Relaxed crystal structures

Mg3InN (Pm-3m), relaxed in r2SCAN+rVV10:
{"group": "Pm-3m", "cell": {"a": 4.349}, "sites": [["Mg", "3c", 0, 0.5, 0.5], ["In", "1a", 0, 0, 0], ["N", "1b", 0.5, 0.5, 0.5]]}

Ti2In2N (R-3m), relaxed in r2SCAN+rVV10:
{"group": "R-3m", "cell": {"a": 3.116, "c": 29.013}, "sites": [["Ti", "6c", 0, 0, 0.2958], ["In", "6c", 0, 0, 0.4515], ["N", "3a", 0, 0, 0]]}

Ti2In2N (P-3m1), relaxed in r2SCAN+rVV10:
{"group": "P-3m1", "cell": {"a": 3.179, "c": 9.233}, "sites": [["Ti", "2d", "1/3", "2/3", 0.1098], ["In", "2d", "1/3", "2/3", 0.6369], ["N", "1a", 0, 0, 0]]}

Sc6In2N (Fm-3m), relaxed in r2SCAN+rVV10:
{"group": "Fm-3m", "cell": {"a": 8.976}, "sites": [["Sc", "24e", 0.2451, 0, 0], ["In", "8c", 0.25, 0.25, 0.25], ["N", "4a", 0, 0, 0]]}

Sc6In2N (Fm-3m), relaxed in PBEsol:
{"group": "Fm-3m", "cell": {"a": 8.903}, "sites": [["Sc", "24e", 0.2437, 0, 0], ["In", "8c", 0.25, 0.25, 0.25], ["N", "4a", 0, 0, 0]]}

InZr3N2 (P63/mmc), relaxed in r2SCAN+rVV10:
{"group": "P6_3/mmc", "cell": {"a": 3.249, "c": 20.323}, "sites": [["In", "2b", 0, 0, 0.25], ["Zr", "2a", 0, 0, 0], ["Zr", "4f", "1/3", "2/3", 0.1282], ["N", "4f", "1/3", "2/3", 0.5643]]}

InHf3N2 (P63/mmc), relaxed in r2SCAN+rVV10:
{"group": "P6_3/mmc", "cell": {"a": 3.192, "c": 20.191}, "sites": [["In", "2b", 0, 0, 0.25], ["Hf", "2a", 0, 0, 0], ["Hf", "4f", "1/3", "2/3", 0.1289], ["N", "4f", "1/3", "2/3", 0.5634]]}
